Relaxed structures from a DFT study of ZrCp(NMe2)3 adsorbed on Ir(111), with a quarter layer of O in fcc hollows (2×2)

They can include metastable forms and reference structures, such as a clean host or a free molecule. Learned potentials proposed many of the starting structures, and made any amorphous part.

A slab (C11H23Ir64N3O4Zr), relaxed in r2SCAN+rVV10 with the first 32 atoms held:
106
Lattice="10.8437 0 0 -5.4218 9.3909 0 0 0 32" pbc="T T F"
Ir 0 1.565 5
Ir 2.711 1.565 5
Ir 5.422 1.565 5
Ir 8.133 1.565 5
Ir -1.355 3.913 5
Ir 1.355 3.913 5
Ir 4.066 3.913 5
Ir 6.777 3.913 5
Ir -2.711 6.261 5
Ir 0 6.261 5
Ir 2.711 6.261 5
Ir 5.422 6.261 5
Ir -4.066 8.608 5
Ir -1.355 8.608 5
Ir 1.355 8.608 5
Ir 4.066 8.608 5
Ir 1.355 0.783 7.213
Ir 4.066 0.783 7.213
Ir 6.777 0.783 7.213
Ir 9.488 0.783 7.213
Ir 0 3.13 7.213
Ir 2.711 3.13 7.213
Ir 5.422 3.13 7.213
Ir 8.133 3.13 7.213
Ir -1.355 5.478 7.213
Ir 1.355 5.478 7.213
Ir 4.066 5.478 7.213
Ir 6.777 5.478 7.213
Ir -2.711 7.826 7.213
Ir 0 7.826 7.213
Ir 2.711 7.826 7.213
Ir 5.422 7.826 7.213
Ir 4.073 2.347 9.387
Ir 6.783 2.345 9.405
Ir -1.352 2.352 9.392
Ir 1.362 2.356 9.43
Ir -2.708 4.691 9.382
Ir -0.004 4.69 9.389
Ir 2.718 4.69 9.382
Ir 5.422 4.69 9.392
Ir -4.06 7.045 9.38
Ir -1.34 7.034 9.431
Ir 1.361 7.048 9.39
Ir 4.063 7.035 9.432
Ir -5.414 9.388 9.374
Ir -2.71 9.387 9.379
Ir 0.007 9.388 9.384
Ir 2.712 9.39 9.388
Ir 0.048 1.576 11.626
Ir 2.671 1.569 11.626
Ir 5.476 1.588 11.625
Ir 8.087 1.599 11.628
Ir -1.349 3.917 11.584
Ir 1.357 3.872 11.61
Ir 4.063 3.911 11.575
Ir 6.776 3.855 11.627
Ir -2.682 6.297 11.62
Ir -0.026 6.276 11.604
Ir 2.746 6.281 11.611
Ir 5.388 6.291 11.634
Ir -4.064 8.608 11.562
Ir -1.36 8.56 11.628
Ir 1.364 8.605 11.581
Ir 4.09 8.568 11.622
O 4.088 0.781 12.883
O 9.483 0.798 12.885
O 6.769 5.461 12.883
O 1.353 5.472 13.034
H 3.999 3.707 13.35
H -1.413 4.086 13.356
H 1.581 8.668 13.39
H -2.139 6.586 14.23
H 2.105 1.855 14.296
H 0.287 7.913 14.399
C -1.132 4.027 14.549
C 3.886 4.041 14.511
H 4.161 5.099 14.489
C 1.305 8.301 14.498
H -0.376 3.238 14.565
H 3.882 8.617 14.561
H 4.692 3.422 14.932
H -2.103 3.672 14.919
N 2.62 3.78 14.98
N -0.717 5.247 15.02
N 2.235 7.383 14.96
H 1.299 9.274 15.01
C 2.315 2.393 15.233
C -1.762 6.227 15.201
Zr 1.394 5.481 15.317
C 3.503 7.957 15.348
H 4.25 7.178 15.511
H 3.153 1.88 15.724
H -2.616 5.806 15.749
H -1.388 7.094 15.748
H 1.432 2.307 15.871
H 3.413 8.548 16.274
H 2.825 3.656 17.632
C 0.765 4.478 17.645
C 2.171 4.513 17.643
C 2.58 5.862 17.613
H 3.6 6.214 17.6
C 1.415 6.67 17.647
H 1.394 7.749 17.642
H 0.143 3.595 17.655
C 0.299 5.82 17.665
H -0.734 6.127 17.692

A slab (C11H23Ir64N3O4Zr), relaxed in r2SCAN+rVV10 with the first 32 atoms held:
106
Lattice="10.8437 0 0 -5.4218 9.3909 0 0 0 32" pbc="T T F"
Ir 0 1.565 5
Ir 2.711 1.565 5
Ir 5.422 1.565 5
Ir 8.133 1.565 5
Ir -1.355 3.913 5
Ir 1.355 3.913 5
Ir 4.066 3.913 5
Ir 6.777 3.913 5
Ir -2.711 6.261 5
Ir 0 6.261 5
Ir 2.711 6.261 5
Ir 5.422 6.261 5
Ir -4.066 8.608 5
Ir -1.355 8.608 5
Ir 1.355 8.608 5
Ir 4.066 8.608 5
Ir 1.355 0.783 7.213
Ir 4.066 0.783 7.213
Ir 6.777 0.783 7.213
Ir 9.488 0.783 7.213
Ir 0 3.13 7.213
Ir 2.711 3.13 7.213
Ir 5.422 3.13 7.213
Ir 8.133 3.13 7.213
Ir -1.355 5.478 7.213
Ir 1.355 5.478 7.213
Ir 4.066 5.478 7.213
Ir 6.777 5.478 7.213
Ir -2.711 7.826 7.213
Ir 0 7.826 7.213
Ir 2.711 7.826 7.213
Ir 5.422 7.826 7.213
Ir -1.354 2.348 9.381
Ir 1.371 2.34 9.429
Ir 6.771 2.34 9.426
Ir 4.073 2.353 9.392
Ir 0 4.688 9.379
Ir 2.718 4.693 9.386
Ir 5.421 4.694 9.392
Ir 8.135 4.689 9.38
Ir -4.064 7.044 9.382
Ir -1.35 7.048 9.425
Ir 1.362 7.042 9.389
Ir 4.069 7.04 9.406
Ir -5.42 9.387 9.38
Ir -2.712 9.387 9.378
Ir 0.007 9.387 9.385
Ir 2.708 9.386 9.399
Ir 0.038 1.588 11.628
Ir 2.684 1.575 11.598
Ir 5.46 1.586 11.613
Ir 8.095 1.592 11.637
Ir -1.355 3.911 11.563
Ir 1.339 3.86 11.626
Ir 4.066 3.906 11.589
Ir 6.795 3.869 11.624
Ir -2.667 6.28 11.634
Ir -0.042 6.263 11.614
Ir 2.765 6.289 11.625
Ir 5.376 6.298 11.632
Ir -4.059 8.611 11.556
Ir -1.367 8.565 11.61
Ir 1.342 8.602 11.591
Ir 4.071 8.555 11.636
O 9.489 0.776 12.877
O 1.374 5.477 12.878
O 6.773 5.49 12.877
O 4.094 0.788 13.024
H 4.066 3.866 13.314
H 1.119 8.468 13.335
H -3.948 8.58 14.043
H 6.553 3.064 14.198
H 1.228 1.844 14.304
H -1.632 6.641 14.506
H 2.815 3.647 14.612
C 3.891 3.806 14.585
C 0.977 8.468 14.584
H 0.058 6.164 14.705
H 6.765 0.086 14.805
H 4.194 4.84 14.788
H 1.717 7.697 14.822
N -0.316 8.227 14.949
C -3.731 9.159 14.938
C 1.565 1.165 15.076
N 4.665 2.824 15.101
C -0.718 6.838 15.076
C 6.074 3.175 15.185
Zr 4.065 0.697 15.31
H 6.205 4.222 15.483
H 6.582 2.518 15.889
H -0.916 6.597 16.128
C -3.264 8.634 16.166
C 1.954 1.507 16.396
H -3.067 7.594 16.376
H 1.978 2.503 16.815
C 2.308 0.316 17.073
N 5.243 0.783 17.059
H 0.62 8.224 17.138
H 4.592 2.741 17.51
C 0.429 9.077 17.784
C 5.064 1.884 17.989
H 2.654 0.242 18.093
H 1.383 9.386 18.235
H 6.031 2.216 18.397
H -0.212 8.733 18.615
H 4.444 1.592 18.854

A slab (C11H23Ir64N3O4Zr), relaxed in r2SCAN+rVV10 with the first 32 atoms held:
106
Lattice="10.8437 0 0 -5.4218 9.3909 0 0 0 32" pbc="T T F"
Ir 0 1.565 5
Ir 2.711 1.565 5
Ir 5.422 1.565 5
Ir 8.133 1.565 5
Ir -1.355 3.913 5
Ir 1.355 3.913 5
Ir 4.066 3.913 5
Ir 6.777 3.913 5
Ir -2.711 6.261 5
Ir 0 6.261 5
Ir 2.711 6.261 5
Ir 5.422 6.261 5
Ir -4.066 8.608 5
Ir -1.355 8.608 5
Ir 1.355 8.608 5
Ir 4.066 8.608 5
Ir 1.355 0.783 7.213
Ir 4.066 0.783 7.213
Ir 6.777 0.783 7.213
Ir 9.488 0.783 7.213
Ir 0 3.13 7.213
Ir 2.711 3.13 7.213
Ir 5.422 3.13 7.213
Ir 8.133 3.13 7.213
Ir -1.355 5.478 7.213
Ir 1.355 5.478 7.213
Ir 4.066 5.478 7.213
Ir 6.777 5.478 7.213
Ir -2.711 7.826 7.213
Ir 0 7.826 7.213
Ir 2.711 7.826 7.213
Ir 5.422 7.826 7.213
Ir -1.349 2.349 9.38
Ir 1.371 2.339 9.431
Ir 6.773 2.34 9.432
Ir 4.072 2.352 9.39
Ir -2.704 4.692 9.374
Ir 0 4.691 9.379
Ir 2.718 4.692 9.384
Ir 5.423 4.694 9.388
Ir -4.063 7.046 9.391
Ir 1.362 7.042 9.387
Ir 4.072 7.04 9.405
Ir -1.349 7.051 9.43
Ir -5.42 9.386 9.381
Ir -2.715 9.385 9.388
Ir 0.007 9.385 9.383
Ir 2.711 9.386 9.393
Ir 0.028 1.601 11.62
Ir 2.684 1.58 11.604
Ir 5.456 1.585 11.612
Ir 8.099 1.595 11.635
Ir -1.353 3.913 11.562
Ir 1.351 3.864 11.628
Ir 4.075 3.909 11.581
Ir 6.801 3.872 11.622
Ir -2.664 6.271 11.627
Ir -0.04 6.264 11.626
Ir 2.765 6.283 11.625
Ir 5.376 6.293 11.628
Ir -4.061 8.612 11.582
Ir -1.355 8.568 11.61
Ir 1.352 8.606 11.576
Ir 4.065 8.55 11.627
O 9.481 0.765 12.883
O 1.378 5.476 12.883
O 6.772 5.494 12.885
O 4.063 0.776 13.035
H 4.291 3.957 13.392
H 1.283 8.403 13.352
H -4.137 8.777 13.35
H 0.61 1.95 14.214
H -0.58 6.541 14.296
H 2.989 3.218 14.402
H 6.857 0.409 14.487
C 4.008 3.601 14.502
C -3.87 8.729 14.546
C 1.167 8.741 14.511
H 6.595 3.887 14.554
H -3.123 7.931 14.578
H 1.976 8.129 14.936
H 5.995 8.39 14.909
N 1.978 0.557 15.008
N 4.931 2.68 14.975
H 4.007 4.577 15.008
N -0.098 8.473 14.981
C 0.947 1.553 15.184
C -0.391 7.083 15.235
Zr 4.087 0.776 15.318
C 6.203 3.251 15.356
H 6.94 2.469 15.543
H 0.066 1.134 15.689
H 0.447 6.582 15.74
H 1.321 2.394 15.773
H -1.282 6.989 15.859
H 6.113 3.867 16.265
C 5.204 1.224 17.632
H 6.19 1.662 17.638
H -2.459 8.155 17.631
H 0.21 8.439 17.633
C -1.913 9.087 17.631
C -0.513 9.239 17.645
C 2.934 0.993 17.661
H 1.879 1.211 17.677
C 3.974 1.934 17.656
H 3.863 3.008 17.657

A slab (C11H23Ir64N3O4Zr), relaxed in r2SCAN+rVV10 with the first 32 atoms held:
106
Lattice="10.8437 0 0 -5.4218 9.3909 0 0 0 32" pbc="T T F"
Ir 0 1.565 5
Ir 2.711 1.565 5
Ir 5.422 1.565 5
Ir 8.133 1.565 5
Ir -1.355 3.913 5
Ir 1.355 3.913 5
Ir 4.066 3.913 5
Ir 6.777 3.913 5
Ir -2.711 6.261 5
Ir 0 6.261 5
Ir 2.711 6.261 5
Ir 5.422 6.261 5
Ir -4.066 8.608 5
Ir -1.355 8.608 5
Ir 1.355 8.608 5
Ir 4.066 8.608 5
Ir 1.355 0.783 7.213
Ir 4.066 0.783 7.213
Ir 6.777 0.783 7.213
Ir 9.488 0.783 7.213
Ir 0 3.13 7.213
Ir 2.711 3.13 7.213
Ir 5.422 3.13 7.213
Ir 8.133 3.13 7.213
Ir -1.355 5.478 7.213
Ir 1.355 5.478 7.213
Ir 4.066 5.478 7.213
Ir 6.777 5.478 7.213
Ir -2.711 7.826 7.213
Ir 0 7.826 7.213
Ir 2.711 7.826 7.213
Ir 5.422 7.826 7.213
Ir 1.371 2.337 9.409
Ir 6.781 2.34 9.412
Ir -1.348 2.351 9.375
Ir 4.072 2.354 9.372
Ir -2.701 4.695 9.374
Ir 0.004 4.695 9.378
Ir 2.714 4.7 9.378
Ir 5.421 4.696 9.377
Ir -4.068 7.045 9.386
Ir -1.348 7.048 9.41
Ir 4.064 7.048 9.406
Ir 1.357 7.063 9.417
Ir -5.418 9.385 9.388
Ir -2.711 9.379 9.391
Ir 0.012 9.384 9.391
Ir 2.699 9.38 9.415
Ir 4.065 3.916 11.549
Ir 0.059 1.603 11.621
Ir 2.684 1.589 11.594
Ir 5.46 1.615 11.578
Ir 8.119 1.604 11.594
Ir 1.36 3.841 11.621
Ir -1.348 3.916 11.56
Ir 6.785 3.873 11.624
Ir -2.669 6.265 11.611
Ir -0.045 6.284 11.624
Ir 2.752 6.296 11.63
Ir 5.364 6.283 11.631
Ir -1.359 8.546 11.602
Ir 4.055 8.549 11.633
Ir -4.063 8.608 11.587
Ir 1.318 8.659 11.786
O 1.354 5.429 12.84
O 4.101 0.753 12.944
O 9.536 0.784 12.86
O 6.762 5.475 12.87
H -3.91 8.529 13.426
H 6.857 1.599 13.961
H 4.521 3.417 14.006
N 1.067 8.889 13.951
H -2.134 6.598 14.058
H 2.7 7.574 14.318
H 2.088 2.367 14.365
H 1.099 6.823 14.386
H 8.226 0.634 14.534
C 7.133 0.693 14.512
C 1.658 7.721 14.631
C -3.809 8.644 14.618
H 1.228 0.256 14.789
C 4.162 2.927 14.906
H -4.507 7.866 14.949
N -2.493 8.454 15.013
C 2.881 2.373 15.1
C -2.104 7.05 15.06
Zr 4.56 0.401 15.151
H -1.089 6.944 15.447
H 6.842 0.831 15.575
H -2.787 6.477 15.701
H 1.63 7.856 15.712
C 4.909 2.733 16.093
H 5.926 3.058 16.26
C 2.832 1.838 16.41
H 1.993 1.329 16.861
N -0.212 8.815 16.938
C 4.079 2.071 17.027
H 1.828 9.381 17.175
H -2.191 8.172 17.346
C -1.23 8.295 17.841
C 0.963 9.055 17.752
H 4.358 1.778 18.027
H -0.928 7.321 18.254
H 1.264 8.141 18.286
H 6.199 0.43 18.527
H -1.385 8.968 18.703

A slab (C11H23Ir64N3O4Zr), relaxed in r2SCAN+rVV10 with the first 32 atoms held:
106
Lattice="10.8437 0 0 -5.4218 9.3909 0 0 0 32" pbc="T T F"
Ir 0 1.565 5
Ir 2.711 1.565 5
Ir 5.422 1.565 5
Ir 8.133 1.565 5
Ir -1.355 3.913 5
Ir 1.355 3.913 5
Ir 4.066 3.913 5
Ir 6.777 3.913 5
Ir -2.711 6.261 5
Ir 0 6.261 5
Ir 2.711 6.261 5
Ir 5.422 6.261 5
Ir -4.066 8.608 5
Ir -1.355 8.608 5
Ir 1.355 8.608 5
Ir 4.066 8.608 5
Ir 1.355 0.783 7.213
Ir 4.066 0.783 7.213
Ir 6.777 0.783 7.213
Ir 9.488 0.783 7.213
Ir 0 3.13 7.213
Ir 2.711 3.13 7.213
Ir 5.422 3.13 7.213
Ir 8.133 3.13 7.213
Ir -1.355 5.478 7.213
Ir 1.355 5.478 7.213
Ir 4.066 5.478 7.213
Ir 6.777 5.478 7.213
Ir -2.711 7.826 7.213
Ir 0 7.826 7.213
Ir 2.711 7.826 7.213
Ir 5.422 7.826 7.213
Ir 1.361 2.346 9.406
Ir 6.78 2.345 9.4
Ir -1.351 2.35 9.379
Ir 4.072 2.351 9.39
Ir -2.704 4.691 9.377
Ir 0.001 4.691 9.38
Ir 2.72 4.691 9.387
Ir 5.419 4.691 9.392
Ir -4.063 7.046 9.382
Ir -1.349 7.04 9.406
Ir 1.36 7.047 9.394
Ir 4.069 7.04 9.405
Ir -5.415 9.386 9.38
Ir -2.71 9.386 9.382
Ir 0.01 9.387 9.383
Ir 2.71 9.385 9.392
Ir 0.049 1.593 11.635
Ir 2.652 1.589 11.625
Ir 5.481 1.598 11.618
Ir 8.092 1.6 11.614
Ir -1.353 3.912 11.56
Ir 1.348 3.854 11.63
Ir 4.071 3.912 11.601
Ir 6.789 3.86 11.611
Ir -2.66 6.285 11.635
Ir -0.053 6.282 11.63
Ir 2.766 6.292 11.629
Ir 5.374 6.296 11.633
Ir -1.364 8.543 11.624
Ir -4.065 8.607 11.561
Ir 1.357 8.611 11.601
Ir 4.075 8.55 11.63
O 4.074 0.785 12.847
O 9.485 0.78 12.866
O 1.363 5.482 12.867
O 6.774 5.475 12.866
H 4.142 3.785 13.46
H 1.292 8.742 13.452
H 2.3 2.225 14.274
H 6.669 2.286 14.324
H -0.969 7.907 14.27
H 8.404 2.262 14.607
H 7.506 3.804 14.611
C 4.229 3.966 14.646
C 1.499 8.724 14.639
H 2.369 9.371 14.743
H 5.22 4.406 14.754
H 3.436 4.709 14.797
H 1.758 7.667 14.783
C 7.476 2.753 14.927
C 2.663 2.326 15.308
N 4.047 2.763 15.324
C -0.696 8.165 15.305
N 0.365 9.154 15.321
H 2.549 1.349 15.784
H 2.006 3.045 15.819
H -0.39 7.235 15.805
H -1.599 8.542 15.79
Zr 5.493 1.598 16.364
N 7.23 2.606 16.353
H 9.243 2.758 16.932
H 8.351 4.283 16.939
C 8.265 3.208 17.151
H 3.061 0.192 17.858
C 3.96 0.708 18.165
H 8.059 3.082 18.213
H 3.291 2.829 18.305
H 0.035 8.454 18.29
C 5.22 0.11 18.406
C 4.076 2.097 18.414
C 6.115 1.129 18.797
C 5.408 2.357 18.802
H 7.16 0.994 19.028
H 5.819 3.327 19.037

A slab (C11H23Ir64N3O4Zr), relaxed in r2SCAN+rVV10 with the first 32 atoms held:
106
Lattice="10.8437 0 0 -5.4218 9.3909 0 0 0 32" pbc="T T F"
Ir 0 1.565 5
Ir 2.711 1.565 5
Ir 5.422 1.565 5
Ir 8.133 1.565 5
Ir -1.355 3.913 5
Ir 1.355 3.913 5
Ir 4.066 3.913 5
Ir 6.777 3.913 5
Ir -2.711 6.261 5
Ir 0 6.261 5
Ir 2.711 6.261 5
Ir 5.422 6.261 5
Ir -4.066 8.608 5
Ir -1.355 8.608 5
Ir 1.355 8.608 5
Ir 4.066 8.608 5
Ir 1.355 0.783 7.213
Ir 4.066 0.783 7.213
Ir 6.777 0.783 7.213
Ir 9.488 0.783 7.213
Ir 0 3.13 7.213
Ir 2.711 3.13 7.213
Ir 5.422 3.13 7.213
Ir 8.133 3.13 7.213
Ir -1.355 5.478 7.213
Ir 1.355 5.478 7.213
Ir 4.066 5.478 7.213
Ir 6.777 5.478 7.213
Ir -2.711 7.826 7.213
Ir 0 7.826 7.213
Ir 2.711 7.826 7.213
Ir 5.422 7.826 7.213
Ir -1.354 2.348 9.381
Ir 1.371 2.34 9.428
Ir 6.771 2.341 9.427
Ir 4.072 2.353 9.392
Ir 0 4.688 9.379
Ir 2.717 4.693 9.385
Ir 5.42 4.694 9.393
Ir 8.135 4.689 9.38
Ir -4.064 7.043 9.382
Ir -1.35 7.048 9.425
Ir 1.362 7.043 9.389
Ir 4.069 7.04 9.405
Ir -5.42 9.387 9.38
Ir -2.711 9.386 9.378
Ir 0.007 9.387 9.385
Ir 2.708 9.387 9.398
Ir 0.037 1.587 11.628
Ir 2.684 1.573 11.598
Ir 5.46 1.586 11.614
Ir 8.095 1.592 11.637
Ir -1.356 3.911 11.563
Ir 1.338 3.858 11.625
Ir 4.064 3.906 11.589
Ir 6.795 3.869 11.625
Ir -2.666 6.28 11.634
Ir -0.043 6.264 11.615
Ir 2.766 6.289 11.625
Ir 5.376 6.297 11.632
Ir -4.059 8.61 11.555
Ir -1.366 8.564 11.612
Ir 1.343 8.602 11.589
Ir 4.071 8.555 11.636
O 9.488 0.775 12.877
O 1.375 5.476 12.876
O 6.774 5.491 12.877
O 4.093 0.786 13.024
H 4.049 3.864 13.311
H 1.135 8.464 13.337
H -3.893 8.479 14.053
H 6.518 3.114 14.223
H 1.207 1.738 14.289
H -1.561 6.605 14.549
H 2.767 3.59 14.577
C 3.837 3.783 14.58
C 0.998 8.508 14.578
H 0.144 6.18 14.723
H 6.752 0.144 14.77
H 4.101 4.825 14.795
H 1.766 7.774 14.845
C -3.699 9.071 14.943
N -0.287 8.233 14.956
C 1.559 1.075 15.068
N 4.629 2.822 15.104
C -0.645 6.834 15.102
C 6.026 3.211 15.206
Zr 4.068 0.679 15.316
H 6.125 4.26 15.507
H 6.544 2.566 15.914
H -0.818 6.597 16.16
C -3.225 8.571 16.179
C 1.932 1.439 16.387
H -3 7.538 16.398
H 1.924 2.439 16.797
C 2.314 0.264 17.076
N 5.241 0.798 17.064
H 0.702 8.275 17.131
H 4.505 2.724 17.523
C 0.487 9.121 17.779
C 5.023 1.89 17.996
H 2.657 0.209 18.098
H 6.858 0.08 18.212
H 5.979 2.269 18.39
H -0.123 8.752 18.623
H 4.43 1.57 18.869

A slab (C11H23Ir64N3O4Zr), relaxed in rev-vdW-DF2 with the first 32 atoms held:
106
Lattice="10.9141 0 0 -5.4571 9.4519 0 0 0 32.208" pbc="T T F"
Ir 0 1.575 5.032
Ir 2.729 1.575 5.032
Ir 5.457 1.575 5.032
Ir 8.186 1.575 5.032
Ir -1.364 3.938 5.032
Ir 1.364 3.938 5.032
Ir 4.092 3.938 5.032
Ir 6.821 3.938 5.032
Ir -2.729 6.302 5.032
Ir 0 6.302 5.032
Ir 2.729 6.302 5.032
Ir 5.457 6.302 5.032
Ir -4.092 8.664 5.032
Ir -1.364 8.664 5.032
Ir 1.364 8.664 5.032
Ir 4.092 8.664 5.032
Ir 1.364 0.788 7.26
Ir 4.092 0.788 7.26
Ir 6.821 0.788 7.26
Ir 9.55 0.788 7.26
Ir 0 3.15 7.26
Ir 2.729 3.15 7.26
Ir 5.457 3.15 7.26
Ir 8.186 3.15 7.26
Ir -1.364 5.514 7.26
Ir 1.364 5.514 7.26
Ir 4.092 5.514 7.26
Ir 6.821 5.514 7.26
Ir -2.729 7.877 7.26
Ir 0 7.877 7.26
Ir 2.729 7.877 7.26
Ir 5.457 7.877 7.26
Ir -1.364 2.363 9.443
Ir -0.001 4.719 9.44
Ir 2.734 4.724 9.447
Ir 8.186 4.721 9.441
Ir -4.091 7.088 9.443
Ir 1.37 7.088 9.45
Ir -2.729 9.449 9.44
Ir 0.005 9.449 9.446
Ir 5.457 9.449 9.441
Ir 1.378 2.356 9.495
Ir 4.098 2.368 9.453
Ir 6.815 2.356 9.493
Ir 5.455 4.725 9.453
Ir -1.36 7.093 9.492
Ir 4.094 7.086 9.472
Ir 2.725 9.448 9.458
Ir -1.366 3.937 11.637
Ir -4.087 8.666 11.627
Ir 0.032 1.596 11.7
Ir 2.703 1.582 11.672
Ir 5.491 1.594 11.686
Ir 8.152 1.6 11.709
Ir 1.346 3.89 11.697
Ir 4.09 3.931 11.664
Ir 6.838 3.899 11.696
Ir -2.688 6.319 11.707
Ir -0.039 6.301 11.686
Ir 2.777 6.328 11.698
Ir 5.414 6.335 11.705
Ir -1.377 8.624 11.684
Ir 4.097 8.614 11.708
Ir 1.351 8.658 11.662
O 9.55 0.778 12.969
O 1.382 5.512 12.969
O 6.817 5.527 12.968
O 4.12 0.792 13.115
H 4.065 3.874 13.415
H 1.124 8.523 13.451
H -3.946 8.647 14.114
H 6.583 3.06 14.291
H 1.257 1.854 14.425
H -1.547 6.656 14.597
H 2.825 3.657 14.74
C 3.909 3.815 14.697
C 0.995 8.573 14.687
H 6.786 0.155 14.886
H 4.215 4.855 14.906
H 0.157 6.236 14.889
H 1.766 7.837 14.974
C -3.735 9.211 15.029
N -0.299 8.3 15.078
C 1.594 1.157 15.192
N 4.69 2.827 15.207
C -0.663 6.896 15.213
C 6.104 3.179 15.286
Zr 4.095 0.69 15.436
H 6.24 4.235 15.581
H 6.618 2.519 15.997
H -0.908 6.663 16.265
C -3.271 8.661 16.252
H -3.076 7.609 16.444
C 1.976 1.476 16.526
H 1.992 2.471 16.967
C 2.331 0.269 17.184
N 5.253 0.806 17.206
H 0.657 8.324 17.274
H 4.545 2.756 17.646
C 0.455 9.181 17.924
C 5.041 1.907 18.134
H 2.667 0.175 18.213
H 6.875 0.071 18.355
H 6.005 2.269 18.547
H -0.161 8.822 18.779
H 4.422 1.599 19.005

A slab (C11H23Ir64N3O4Zr), relaxed in vdW-DF2 with the first 32 atoms held:
106
Lattice="11.2731 0 0 -5.6365 9.7628 0 0 0 33.2672" pbc="T T F"
Ir 0 1.627 5.198
Ir 2.818 1.627 5.198
Ir 5.637 1.627 5.198
Ir 8.455 1.627 5.198
Ir -1.409 4.068 5.198
Ir 1.409 4.068 5.198
Ir 4.227 4.068 5.198
Ir 7.045 4.068 5.198
Ir -2.818 6.509 5.198
Ir 0 6.509 5.198
Ir 2.818 6.509 5.198
Ir 5.637 6.509 5.198
Ir -4.227 8.949 5.198
Ir -1.409 8.949 5.198
Ir 1.409 8.949 5.198
Ir 4.227 8.949 5.198
Ir 1.409 0.814 7.499
Ir 4.227 0.814 7.499
Ir 7.045 0.814 7.499
Ir 9.864 0.814 7.499
Ir 0 3.254 7.499
Ir 2.818 3.254 7.499
Ir 5.637 3.254 7.499
Ir 8.455 3.254 7.499
Ir -1.409 5.695 7.499
Ir 1.409 5.695 7.499
Ir 4.227 5.695 7.499
Ir 7.045 5.695 7.499
Ir -2.818 8.136 7.499
Ir 0 8.136 7.499
Ir 2.818 8.136 7.499
Ir 5.637 8.136 7.499
Ir -1.407 2.442 9.744
Ir -2.813 4.876 9.742
Ir 0 4.879 9.746
Ir -4.225 7.322 9.743
Ir 1.412 7.322 9.748
Ir -5.63 9.759 9.74
Ir -2.82 9.761 9.74
Ir 0.009 9.758 9.739
Ir 2.819 9.761 9.748
Ir 1.411 2.441 9.769
Ir 4.23 2.444 9.753
Ir 7.044 2.441 9.769
Ir 2.828 4.875 9.751
Ir 5.634 4.88 9.758
Ir -1.408 7.322 9.773
Ir 4.227 7.32 9.771
Ir -1.406 4.068 12.006
Ir 4.231 4.059 12.046
Ir -4.224 8.946 12.005
Ir 1.412 8.947 12.015
Ir 0.083 1.671 12.11
Ir 2.723 1.667 12.095
Ir 5.727 1.669 12.1
Ir 8.364 1.681 12.11
Ir 1.399 3.952 12.106
Ir 7.058 3.96 12.104
Ir -2.726 6.568 12.117
Ir -0.101 6.565 12.111
Ir 2.914 6.568 12.112
Ir 5.542 6.573 12.11
Ir -1.41 8.858 12.109
Ir 4.232 8.85 12.115
O 4.227 0.825 13.296
O 9.858 0.814 13.274
O 1.416 5.688 13.252
O 7.044 5.699 13.257
H 4.266 3.905 14.035
H 1.328 9.097 14.448
H -0.291 7.246 14.918
H 1.649 1.635 14.984
H 6.783 3.468 14.976
C 4.064 3.894 15.203
H -3.451 8.781 15.216
H 3.005 3.657 15.278
H 4.251 4.942 15.472
C 1.218 9.369 15.524
H 7.088 0.674 15.6
C 1.897 1.123 15.9
N 4.906 2.969 15.865
C -0.398 7.624 15.945
C 6.298 3.462 15.962
N -0.128 9.066 16.009
C -3.467 9.497 16.025
H 1.992 8.808 16.069
H 6.322 4.492 16.343
H -1.408 7.4 16.285
H 6.879 2.827 16.631
H 0.314 7.064 16.571
Zr 4.423 0.975 16.667
C 1.987 1.71 17.197
H 1.823 2.751 17.435
C -3.204 9.223 17.398
H -2.966 8.26 17.823
C 2.314 0.681 18.125
N 5.494 1.268 18.447
H 0.92 9.205 18.521
H 4.58 3.156 18.769
C 6.339 0.298 19.159
H 2.444 0.801 19.19
C 5.204 2.432 19.299
H 7.292 0.757 19.462
H 6.132 2.945 19.592
H 0.214 9.693 20.075
H 4.682 2.142 20.225
